Relaxed structures: amorphous Si43Y26Zr24B7 oxide

A learned potential made each cell by melting and quenching, and DFT then relaxed it at 0 K.

A cell of the glass, with its volume free (B3O64Si15Y9Zr8), relaxed in r2SCAN+rVV10:
99
Lattice="10.9768 0 0 0 10.9768 0 0 0 10.9768" pbc="T T T"
O 3.571 8.626 0.085
Zr 10.14 0.409 0.531
O 9.023 2.441 0.509
O 8.308 10.738 0.546
O 6.229 8.77 0.608
O 4.622 0.117 0.657
O 10.187 5.27 0.786
O 7.138 4.263 0.939
O 1.969 4.36 1.082
O 0.427 1.906 1.214
Y 9.803 7.426 1.243
O 5.473 6.354 1.27
O 0.093 9.337 1.388
Zr 10.266 3.6 1.753
Zr 4.507 8.062 1.813
Si 6.684 5.482 1.906
O 7.921 6.437 2.426
O 2.998 2.323 2.516
Si 2.379 3.782 2.546
O 2.261 7.891 2.466
Si 1.297 9.213 2.496
O 2.239 10.521 2.454
O 10.007 0.452 2.652
Y 4.504 0.716 2.834
O 5.015 9.505 3.046
Y 1.107 1.23 3.23
O 9.065 4.063 3.191
O 3.206 4.988 3.233
O 10.604 6.589 3.151
O 6.017 4.926 3.318
O 0.929 3.663 3.352
O 7.805 1.581 3.512
O 5.594 2.216 3.79
O 4.449 7.031 3.905
Si 9.165 0.89 3.973
Si 4.626 5.413 3.979
O 0.489 9.012 4.048
Zr 9.04 5.849 4.085
B 6.819 2.193 4.327
Y 1.549 6.775 4.359
O 10.305 1.818 4.76
O 8.847 10.539 4.825
O 1.58 10.832 5.015
Y 4.483 8.973 5.119
O 4.096 0.203 5.185
O 8.094 7.426 5.207
O 2.191 2.17 5.317
O 4.407 4.833 5.44
B 1.26 9.486 5.358
O 2.351 8.546 5.501
O 7.208 2.627 5.563
Zr 9.565 8.885 5.556
Zr 0.508 3.22 5.729
O 9.684 4.594 5.72
O 10.597 7.04 5.69
Si 2.719 0.705 5.843
O 1.058 5.105 5.953
O 0.34 9.549 6.523
Si 10.528 5.775 6.715
O 5.351 8.302 6.913
Si 4.716 4.874 7.031
Y 8.02 3.614 7.168
O 6.334 5.1 7.153
Y 7.146 7.229 7.287
O 8.687 9.085 7.341
O 2.436 0.323 7.384
O 10.393 3.06 7.596
O 4.22 3.405 7.623
O 9.015 5.867 7.598
O 3.813 5.981 7.732
O 1.874 2.951 7.891
O 0.389 6.039 8.143
B 3.12 3.346 8.404
Zr 1.091 10.356 8.552
Y 4.099 7.869 8.68
O 1.781 8.34 8.695
Si 8.645 9.964 8.719
O 7.808 0.359 8.777
Si 0.485 2.701 8.77
Si 1.004 7.054 9.275
O 0.269 1.253 9.373
O 5.997 7.065 9.363
O 10.13 10.034 9.388
O 4.841 10.069 9.36
O 8.026 3.75 9.472
O 7.601 9.008 9.549
O 3.138 3.691 9.742
Y 9.48 5.438 9.725
O 0.521 3.903 9.904
O 2.078 6.106 10.095
O 2.281 10.676 10.124
O 10.718 7.355 10.199
Si 1.967 4.536 10.473
Si 6.901 7.809 10.464
Zr 6.563 10.898 10.487
Si 3.75 10.202 10.586
O 6.495 1.908 10.775
O 8.141 6.85 10.819
Si 7.595 3.058 10.898

A cell of the glass, with its volume free (B2O66Si15Y10Zr9), relaxed in r2SCAN+rVV10:
102
Lattice="11.0478 0 0 0 11.0478 0 0 0 11.0478" pbc="T T T"
O 5.95 0.936 0.144
Si 0.083 4.371 0.057
O 3.281 7.238 0.135
O 8.307 9.211 0.146
O 4.245 4.866 0.28
Si 5.811 4.994 0.708
O 6.211 3.401 0.972
O 4.742 9.333 1.046
Si 3.604 8.256 1.432
Zr 9.899 8.768 1.396
O 0.021 10.342 1.438
Y 6.893 10.382 1.399
O 11.039 4.851 1.585
Y 2.503 5.356 1.571
O 2.327 0.585 1.734
O 2.219 9.053 1.7
O 1.864 3.252 1.937
O 6.031 5.853 2.017
O 7.984 1.269 2.176
Si 1.428 10.355 2.228
O 4.248 2.241 2.332
Si 2.708 1.992 2.486
O 3.651 7.072 2.565
O 10.829 7.547 2.682
O 8.495 9.258 2.775
O 5.686 10.922 3.22
Si 8.893 1.649 3.434
Y 5.987 2.179 3.38
Y 0.156 3.541 3.4
O 5.97 8.195 3.401
O 10.461 1.308 3.657
O 8.928 3.281 3.769
Zr 5.197 6.109 3.786
O 8.85 6.062 3.805
O 1.238 10.394 3.847
Si 10.376 6.65 3.908
O 3.524 4.774 4.015
O 2.153 1.992 4.058
Si 5.416 9.589 4.066
O 6.312 4.287 4.168
O 0.439 5.551 4.342
O 3.821 9.378 4.384
O 7.941 0.985 4.631
Y 7.941 8.237 4.587
Zr 0.817 0.671 5.219
Zr 7.93 4.755 5.175
O 10.104 7.593 5.282
O 4.695 2.384 5.381
O 6.714 6.469 5.374
O 6.362 9.609 5.409
O 4.233 7.006 5.539
Zr 3.148 3.569 5.565
Si 3.371 8.385 5.587
O 0.645 2.891 5.689
O 1.816 8.05 5.832
Si 8.058 1.434 6.18
O 7.721 2.999 6.253
O 2.405 0.504 6.468
O 9.569 1.066 6.628
Zr 0.433 6.691 6.553
O 10.005 4.879 6.652
Si 0.224 3.872 6.927
O 0.153 10.381 6.921
O 4.382 4.598 7.015
O 1.516 4.911 7.003
O 3.818 9.087 6.974
O 6.956 0.808 7.125
Zr 5.406 6.42 7.195
Y 5.688 2.69 7.36
O 6.97 5.058 7.504
Y 5.729 10.061 7.461
O 2.957 2.697 7.736
Si 9.935 10.943 7.748
Si 2.959 1.09 7.886
O 6.523 7.918 7.869
Y 1.836 9.322 7.992
O 8.799 9.829 7.998
O 4.544 0.743 8.153
O 0.518 7.607 8.201
O 0.139 2.99 8.272
O 3.981 6.597 8.937
O 2.236 0.26 9.073
O 10.24 0.686 9.142
O 8.716 2.88 9.167
Zr 7.885 4.71 9.226
O 8.733 6.79 9.216
Y 3.284 4.297 9.32
Zr 7.779 8.718 9.343
Si 10.201 2.302 9.38
O 6.085 3.265 9.468
O 3.368 8.884 9.563
O 6.168 9.835 9.62
B 3.579 7.569 9.85
B 9.776 6.573 10.108
O 9.969 5.161 10.183
O 3.946 2.311 10.444
Y 4.099 10.894 10.445
O 1.553 4.798 10.553
O 6.762 5.606 10.59
Si 5.528 2.454 10.824
O 10.78 2.791 10.824
O 10.366 7.45 10.9

A cell of the glass, with its volume free (B3O64Si15Y9Zr8), relaxed in r2SCAN+rVV10:
99
Lattice="10.779 0 0 0 10.779 0 0 0 10.779" pbc="T T T"
O 6.167 5.22 0.112
O 1.522 7.095 0.236
O 4.43 10.394 0.248
O 8.668 4.113 0.688
Y 6.459 7.864 0.673
O 3.953 2.948 0.846
Si 2.372 2.496 0.882
O 0.192 10.472 0.948
O 7.701 1.668 1.097
Si 9.071 2.522 1.115
Si 7.294 4.789 1.229
O 4.348 7.913 1.235
O 1.396 3.717 1.458
O 2.369 1.136 1.719
O 8.647 8.401 1.681
O 10.246 6.111 1.879
O 7.554 6.172 2.034
Si 1.35 10.679 1.993
Zr 2.578 7.318 2.141
O 2.419 9.449 2.055
O 5.478 0.962 2.2
O 6.57 3.729 2.228
O 3.029 5.258 2.253
Zr 4.472 9.868 2.327
Si 9.015 6.985 2.368
O 9.643 2.498 2.601
Zr 4.513 3.853 2.579
O 6.229 9.054 2.587
B 1.966 4.292 2.702
Zr 6.987 1.65 3.233
O 0.816 0.163 3.484
O 8.468 0.322 3.458
O 2.712 3.238 3.483
O 1.285 7.731 3.573
O 1.189 4.812 3.793
O 3.943 7.609 3.813
O 9.043 7.361 3.938
Y 7.752 9.15 4.117
O 5.264 2.768 4.204
O 5.017 5.192 4.33
O 3.837 10.415 4.296
Zr 10.068 1.266 4.409
O 6.346 0.405 4.89
Y 0.034 6.456 4.898
Si 4.817 6.79 4.864
Y 1.64 9.509 5.034
Si 1.806 3.831 5.056
O 6.333 7.342 5.103
O 0.647 2.681 5.315
Si 4.945 3.859 5.385
Si 4.918 10.642 5.479
O 8.639 2.283 5.566
O 9.251 5.102 5.704
O 10.366 10.553 5.651
O 3.345 3.912 5.798
O 0.557 8.036 6.218
O 1.215 4.865 6.321
O 4.145 6.555 6.334
O 7.845 9.381 6.348
O 5.096 9.345 6.403
O 4.558 1.095 6.541
O 5.943 3.71 6.581
Zr 9.858 3.695 6.705
O 2.231 10.639 6.849
Zr 6.578 8.082 7.024
Y 6.873 1.8 7.091
Y 9.935 9.208 7.301
Si 3.246 0.853 7.522
Zr 2.898 5.539 7.617
O 8.536 7.405 7.696
O 2.781 2.4 7.802
O 0.263 2.289 8.237
O 8.62 2.503 8.198
O 7.002 5.564 8.499
O 2.294 7.142 8.488
O 9.7 5.05 8.554
O 6.54 0.252 8.739
Si 8.527 6.169 8.738
O 4.423 5.089 8.829
O 9.567 0.085 8.941
Si 1.663 2.861 8.853
O 3.822 0.39 8.98
Si 9.723 1.674 9.035
O 6.195 8.59 9.033
O 1.624 4.442 9.109
O 6.117 3.049 9.329
Si 5.888 4.639 9.285
O 0.149 8.471 9.283
B 6.667 9.845 9.394
Si 1.662 8.041 9.662
O 2.587 9.336 9.905
B 3.58 10.238 9.965
O 1.877 2.052 10.214
O 8.738 6.746 10.254
O 9.954 2.184 10.575
Y 5.834 1.349 10.69
Y 10.725 5.395 10.664
Y 9.517 9.399 10.725
O 7.254 9.868 10.652

A cell of the glass, with its volume free (B2O63Si15Y8Zr9), relaxed in r2SCAN+rVV10:
97
Lattice="10.7639 0 0 0 10.7639 0 0 0 10.7639" pbc="T T T"
O 3.625 4.767 0.028
Si 7.231 3.209 0.062
O 4.888 7.826 0.097
O 10.497 0.932 0.33
O 0.967 5.403 0.283
O 5.065 10.315 0.372
Si 2.148 4.361 0.511
O 2.597 9.085 0.482
O 10.723 7.786 0.565
Y 8.368 8.015 0.703
Zr 0.626 9.704 0.731
Si 4.162 9.026 0.91
O 4.24 1.774 1.188
Si 0.108 6.36 1.281
O 10.162 3.271 1.659
O 6.848 3.387 1.678
Zr 4.732 3.746 1.653
O 9.389 5.936 1.713
Zr 0.92 2.091 1.812
O 2.394 3.782 2.021
O 6.798 7.416 1.984
O 9.514 9.433 2.109
O 1.304 0.185 2.277
O 4.4 9.094 2.518
Zr 8.649 4.034 2.613
O 1.002 6.524 2.614
O 5.119 5.392 2.745
Y 5.204 0.481 2.859
Si 6.277 6.497 3.171
O 4.659 2.783 3.477
Si 8.822 9.522 3.572
O 7.37 10.321 3.58
O 8.392 2.334 3.657
O 7.598 5.597 3.679
O 0.775 2.178 3.878
Si 1.577 7.226 3.91
O 1.806 8.805 3.957
O 3.065 6.679 4.147
O 8.793 8.059 4.297
O 9.948 4.41 4.379
O 5.665 7.324 4.438
O 3.658 10.721 4.423
Zr 4.089 8.539 4.641
O 9.705 10.525 4.568
Y 1.202 0.005 4.676
B 5.254 2.672 4.795
O 5.935 1.38 4.893
Y 3.59 4.715 4.936
Si 0.315 3.319 4.972
Zr 9.073 6.235 5.024
Zr 8.082 1.071 5.059
O 5.982 3.876 5.144
O 0.526 6.83 5.127
O 1.586 4.151 5.419
O 4.109 2.664 5.786
O 10.384 2.27 6.094
O 5.293 9.66 6.123
Zr 4.165 0.757 6.271
O 7.859 5.264 6.307
O 7.85 2.493 6.425
Si 7.021 3.86 6.408
O 3.174 8.091 6.41
O 2.364 0.199 6.745
Si 0.471 7.392 6.688
O 0.438 9.011 6.8
O 3.707 5.716 6.911
O 9.701 6.926 6.995
O 7.731 10.188 7.008
B 3.11 6.955 7.299
Si 6.215 9.899 7.446
O 1.629 6.841 7.67
Si 10.219 2.516 7.756
O 6.386 3.973 7.865
O 5.372 0.439 8.094
O 1.021 2.238 8.149
O 9.735 3.961 8.118
Y 9.329 9.133 8.274
Y 2.169 9.367 8.306
O 9.487 1.252 8.571
Y 8.264 5.529 8.588
O 3.708 7.464 8.626
O 6.069 8.755 8.579
Y 4.562 4.644 8.668
O 3.595 2.623 8.753
Si 2.149 2.058 9.214
O 6.019 6.214 9.158
Si 5.207 7.572 9.299
O 8.629 7.47 9.422
O 0.432 9.628 9.463
O 2.686 0.579 9.682
Si 9.155 0.839 10.145
Zr 4.715 1.204 10.054
O 8.62 10.079 10.185
O 5.678 3.111 10.295
O 8.095 4.456 10.463
O 7.882 1.741 10.637
O 1.69 2.911 10.57

A cell of the glass, with its volume free (B2O64Si15Y10Zr8), relaxed in r2SCAN+rVV10:
99
Lattice="10.7366 0 0 0 10.7366 0 0 0 10.7366" pbc="T T T"
B 7.993 10.727 0.133
O 3.905 3.354 0.327
O 5.588 5.893 0.403
O 6.326 8.437 0.368
O 8.847 9.651 0.357
Zr 0.124 10.143 0.401
O 0.622 7.868 0.567
O 9.557 3.6 0.886
Y 3.208 8.801 0.914
O 7.366 0.755 1.087
O 1.278 3.496 1.106
Zr 5.273 1.808 1.22
Zr 7.691 4.804 1.3
Si 5.984 7.231 1.326
Si 2.869 3.596 1.567
O 1.691 10.318 1.585
O 4.656 10.476 1.597
O 6.62 3.224 1.771
O 7.244 6.62 2.212
O 4.705 7.54 2.233
O 3.339 2.212 2.336
Si 10.455 3.929 2.289
O 3.207 4.936 2.322
O 9.982 0.196 2.358
O 0.312 5.423 2.452
Zr 0.539 7.331 2.493
Y 8.462 1.887 2.638
O 2.333 7.942 2.759
O 8.859 4.306 3.012
O 9.588 8.403 3.066
O 10.707 2.591 3.154
Si 4.886 10.417 3.222
Y 1.705 1.059 3.327
O 5.791 1.037 3.433
Si 9.909 9.911 3.594
Y 3.556 6.386 3.79
O 5.881 9.209 3.89
O 3.457 10.367 3.976
Y 7.877 7.535 4.326
O 0.569 9.932 4.367
O 7.727 2.433 4.566
O 8.685 10.418 4.58
O 2.141 4.398 4.891
O 1.414 6.842 4.854
O 4.299 2.721 4.982
O 7.26 5.58 4.95
Zr 8.453 4.147 5.429
O 10.337 4.81 5.378
O 4.024 8.009 5.442
Si 5.392 8.841 5.433
O 1.659 1.537 5.48
Zr 5.995 1.824 5.454
O 4.411 5.257 5.645
Si 1.046 5.433 5.599
Y 2.12 9.054 5.586
Si 3.503 3.915 5.654
O 9.428 7.586 5.773
O 5.203 10.353 6.04
Si 8.828 0.251 6.14
O 6.568 7.978 6.091
O 9.804 1.562 6.201
O 7.408 0.731 6.68
Si 0.643 1.687 6.673
O 6.707 3.405 6.658
Y 6.138 5.719 6.963
Si 9.926 8.269 7.128
O 9.333 9.809 7.09
O 3.02 3.5 7.172
O 1.463 5.385 7.225
O 0.837 8.247 7.251
O 8.36 5.225 7.453
O 3.149 10.164 7.513
O 4.967 1.55 7.558
O 0.678 3.055 7.599
Si 4.738 10.657 7.605
O 0.83 0.444 7.718
B 1.774 4.051 7.792
Y 7.242 1.992 8.534
Si 2.069 0.004 8.648
O 9.449 7.735 8.588
O 5.861 7.051 8.718
O 5.522 9.834 8.664
O 4.801 4.826 8.796
Si 8.932 4.901 8.926
O 9.008 3.23 9.037
Zr 3.962 2.927 9.063
O 2.041 4.033 9.214
Y 1.058 7.024 9.177
Y 7.338 8.687 9.223
O 2.808 1.241 9.359
O 10.465 5.235 9.386
O 7.796 0.193 9.528
Si 4.829 6.222 9.676
O 1.67 9.55 9.676
O 5.655 2.09 9.999
Zr 0.231 3.143 9.979
O 3.397 6.987 9.968
O 7.957 5.379 10.133
O 0.024 1.199 10.315

A cell of the glass, with its volume free (B3O64Si15Y9Zr8), relaxed in r2SCAN+rVV10:
99
Lattice="11.0007 0 0 0 11.0007 0 0 0 11.0007" pbc="T T T"
Si 4.058 6.369 0.103
O 5.621 6.876 0.139
O 9.619 0.276 0.444
Si 3.126 3.563 0.713
O 4.127 4.882 0.838
Y 9.226 4.922 0.781
O 8.233 7.028 0.836
Si 0.194 0.243 0.902
Y 9.43 8.929 0.944
Zr 7.863 1.2 1.089
O 3.228 7.391 1.054
O 4.113 2.387 1.214
O 0.956 1.507 1.558
O 4.715 10.276 1.61
O 7.223 10.149 1.751
O 1.998 3.831 1.866
O 7.21 4.68 1.887
B 5.947 9.72 1.853
O 0.255 9.959 1.853
O 10.393 3.695 1.98
Zr 6.666 6.563 1.975
Si 0.721 2.94 2.312
O 5.692 8.473 2.507
Zr 3.528 8.559 2.634
O 9.101 1.472 2.693
Y 5.429 3.581 2.713
O 6.453 1.615 2.781
Y 3.815 0.885 2.872
O 9.699 8.435 3.237
O 2.569 10.173 3.231
O 5.263 5.663 3.299
O 9.577 6.052 3.302
B 8.978 7.332 3.459
O 7.622 7.359 3.693
O 1.708 7.649 3.73
O 0.728 2.539 3.922
O 3.695 2.817 3.94
Y 0.557 9.555 3.984
Si 6.531 1.24 4.436
O 4.329 7.737 4.418
O 5.442 0.007 4.46
Zr 9.683 1.896 4.464
O 2.975 5.491 4.542
Si 4.498 6.136 4.606
Si 9.915 5.359 4.756
Y 6.33 8.966 4.833
O 9.429 3.869 4.924
Si 1.786 6.582 4.926
O 10.446 0.057 4.963
O 0.556 5.487 4.992
O 7.925 0.719 5.092
O 6.147 2.671 5.105
Y 2.17 3.453 5.332
O 9.212 6.363 5.813
O 5.151 5.628 5.979
O 8.165 8.924 6.032
O 2.19 10.358 6.239
O 2.219 7.184 6.357
O 10.534 8.599 6.433
O 3.312 1.983 6.516
Si 9.131 7.737 6.644
O 9.963 1.733 6.73
O 5.283 8.461 6.69
Zr 9.409 10.638 6.702
Y 5.168 3.39 6.929
Si 3.011 0.482 7.055
O 3.214 4.694 7.44
O 0.577 3.756 7.483
O 4.506 10.94 7.498
Zr 4.166 6.638 7.671
Y 1.369 8.756 7.726
Si 10.326 2.777 7.91
Si 4.824 9.415 7.913
O 8.686 7.405 8.139
O 8.005 10.864 8.103
O 10.899 10.472 8.201
O 9.013 3.536 8.401
O 3.518 8.575 8.437
O 2.202 0.681 8.465
O 5.878 6.479 8.49
O 6.39 3.32 8.644
O 0.927 6.795 8.795
Zr 1.708 4.775 8.927
Si 0.732 0.55 9.1
O 5.979 9.384 9.05
O 10.921 1.939 9.196
Si 7.746 3.66 9.425
Si 7.288 10.329 9.445
O 3.391 6.109 9.646
Zr 7.345 7.166 9.632
O 7.892 5.227 9.921
B 0.171 6.653 9.982
O 8.098 9.111 10.178
O 2.461 3.494 10.251
O 0.086 5.291 10.328
O 6.913 0.507 10.445
O 1.021 10.911 10.548
O 10.676 7.66 10.697
O 8.119 2.923 10.87
